Relaxed structures: Pnnm Bi2O2S(021) on P-3m1 La2O3(0001)

1 cell of Bi2O2S(021) on 4 of La2O3(0001), with [100] along [11-20]; the film is strained by +1.4% and −4.1% in the plane and +2.3% along its normal. The learned potential PET-MAD placed the film on the substrate, for up to three pairs of terminations. DFT then relaxed up to 6 Å on each side of the interface, with the rest of the substrate held and the rest of the film rigid, and the same atoms of each slab alone.

The interface (28 Bi, 24 La, 64 O and 14 S atoms), relaxed in r2SCAN+rVV10:
130
Lattice="3.9241 0 0 0 13.5935 0 0 0 53.76" pbc="T T F"
O 3.923 2.262 6.621
O 1.961 5.66 6.621
O 3.923 9.059 6.621
O 1.961 12.457 6.621
La 1.959 1.127 7.249
La 3.921 4.525 7.249
La 1.959 7.924 7.249
La 3.921 11.322 7.249
O 0.003 0.007 8.784
O 1.965 3.405 8.784
O 0.003 6.803 8.784
O 1.965 10.202 8.784
La 3.921 2.263 10.278
La 1.959 5.662 10.278
La 3.921 9.06 10.278
La 1.959 12.459 10.278
O 1.964 1.134 10.951
O 0.002 4.532 10.951
O 1.964 7.931 10.951
O 0.002 11.329 10.951
O 0 2.266 12.717
O 1.962 5.664 12.717
O 0 9.062 12.717
O 1.962 12.461 12.717
La 1.962 1.133 13.375
La 0 4.531 13.375
La 1.962 7.93 13.375
La 0 11.328 13.375
O 0 0 14.866
O 1.962 3.398 14.866
O 0 6.797 14.866
O 1.962 10.195 14.866
La 0 2.266 16.356
La 1.962 5.664 16.356
La 0 9.062 16.356
La 1.962 12.461 16.356
O 1.962 1.133 17.015
O 0 4.531 17.015
O 1.962 7.93 17.015
O 0 11.328 17.015
O 0.003 9.013 18.734
O 3.916 2.323 18.794
O 1.967 5.603 18.782
O 1.95 12.516 19.023
La 1.969 7.903 19.407
La 1.953 1.216 19.485
La 0.007 4.573 19.483
La 3.912 11.211 19.54
O 1.954 9.906 20.698
O 0.028 6.742 20.995
O 3.885 0.491 21.171
O 1.945 3.538 21.187
O 3.906 11.402 22.154
La 0.051 8.999 22.262
La 1.929 12.703 22.395
La 3.866 2.464 22.646
La 1.952 5.769 22.604
O 2.008 8.015 23.004
O 1.892 1.266 23.431
O 3.913 4.757 23.447
Bi 2.1 10.316 24.751
O 0.061 9.185 25.017
O 3.823 2.325 25.137
S 3.849 12.464 25.126
Bi 1.872 1.291 25.657
Bi 3.828 4.426 26.134
O 1.839 3.333 26.712
S 1.912 6.653 26.699
O 2.036 9.995 26.79
Bi 0.172 8.76 27.22
Bi 2.224 12.121 27.936
O 3.762 4.187 28.402
S 3.88 0.774 28.471
O 0.128 10.99 28.479
Bi 1.745 3.146 29.003
Bi 3.629 6.277 29.515
O 1.746 5.167 30.094
S 1.866 8.49 30.1
O 2.123 11.916 30.125
Bi 0.281 10.853 30.714
Bi 2.246 0.413 31.116
S 3.888 2.713 31.733
O 3.657 6.105 31.731
O 0.179 12.935 31.741
Bi 1.589 5.054 32.367
Bi 3.55 8.203 32.759
O 2.142 0.305 33.381
O 1.696 7.136 33.39
S 1.919 10.511 33.386
Bi 0.281 12.844 34.013
Bi 2.246 2.404 34.414
O 0.179 1.332 35.039
S 3.888 4.704 35.032
O 3.657 8.095 35.029
Bi 1.589 7.044 35.665
Bi 3.55 10.193 36.057
O 2.142 2.295 36.679
O 1.696 9.126 36.688
S 1.919 12.502 36.684
Bi 0.281 1.24 37.311
Bi 2.246 4.394 37.713
O 0.179 3.322 38.338
S 3.888 6.694 38.33
O 3.657 10.085 38.327
Bi 1.589 9.034 38.963
Bi 3.55 12.183 39.356
S 1.919 0.898 39.982
O 2.142 4.285 39.978
O 1.696 11.117 39.986
Bi 0.281 3.23 40.609
Bi 2.246 6.384 41.011
O 0.179 5.312 41.636
S 3.888 8.684 41.628
O 3.657 12.075 41.626
Bi 1.541 10.888 42.253
Bi 3.609 0.476 42.644
O 2.131 6.283 43.254
O 1.725 13.078 43.324
S 2.08 2.87 43.411
Bi 0.214 5.288 43.892
Bi 2.08 8.513 44.659
S 3.892 10.637 44.804
O 3.68 0.321 44.921
O 0.097 7.25 45.064
Bi 1.697 12.912 45.527
Bi 3.359 2.421 45.819
O 1.689 1.349 46.493
S 2.09 4.947 46.565
O 2.076 8.162 46.756
Bi 3.828 6.886 47.167

The strained slab of Pnnm Bi2O2S(021) alone (28 Bi, 28 O and 14 S atoms), relaxed in r2SCAN+rVV10:
70
Lattice="3.9241 0 0 0 13.5935 0 0 0 35.84" pbc="T T F"
Bi 1.863 10.345 6.609
O 0.114 9.059 7.008
S 0.114 12.274 7.202
O 3.681 2.287 7.276
Bi 1.399 1.205 7.966
Bi 3.682 4.3 8.272
O 2.052 9.967 8.706
O 1.743 3.297 8.876
S 1.942 6.588 8.948
Bi 0.105 8.691 9.091
Bi 2.167 11.917 9.908
S 0.128 0.765 10.349
O 3.714 4.153 10.462
O 0.164 10.925 10.535
Bi 1.672 3.172 11.15
Bi 3.547 6.353 11.562
O 1.727 5.17 12.163
O 2.134 11.895 12.161
S 1.901 8.476 12.272
Bi 0.273 10.824 12.772
Bi 2.239 0.384 13.174
S 3.88 2.684 13.791
O 3.65 6.075 13.788
O 0.172 12.906 13.799
Bi 1.582 5.024 14.424
Bi 3.542 8.173 14.817
O 2.135 0.275 15.439
O 1.688 7.107 15.447
S 1.911 10.482 15.443
Bi 0.273 12.814 16.07
Bi 2.239 2.374 16.472
O 0.172 1.302 17.097
S 3.88 4.674 17.089
O 3.65 8.065 17.086
Bi 1.582 7.015 17.723
Bi 3.542 10.163 18.115
O 2.135 2.266 18.737
O 1.688 9.097 18.746
S 1.911 12.472 18.741
Bi 0.273 1.211 19.368
Bi 2.239 4.364 19.77
O 0.172 3.293 20.395
S 3.88 6.664 20.388
O 3.65 10.055 20.385
Bi 1.582 9.005 21.021
Bi 3.542 12.154 21.413
S 1.911 0.869 22.04
O 2.135 4.256 22.035
O 1.688 11.087 22.044
Bi 0.273 3.201 22.667
Bi 2.239 6.355 23.069
O 0.172 5.283 23.693
S 3.88 8.655 23.686
O 3.65 12.046 23.683
Bi 1.534 10.858 24.311
Bi 3.602 0.447 24.702
O 2.124 6.254 25.311
O 1.718 13.048 25.381
S 2.073 2.841 25.469
Bi 0.207 5.259 25.95
Bi 2.073 8.484 26.716
S 3.885 10.607 26.862
O 3.672 0.291 26.978
O 0.09 7.221 27.121
Bi 1.69 12.882 27.584
Bi 3.351 2.391 27.877
O 1.682 1.319 28.55
S 2.083 4.918 28.622
O 2.069 8.132 28.813
Bi 3.821 6.856 29.225
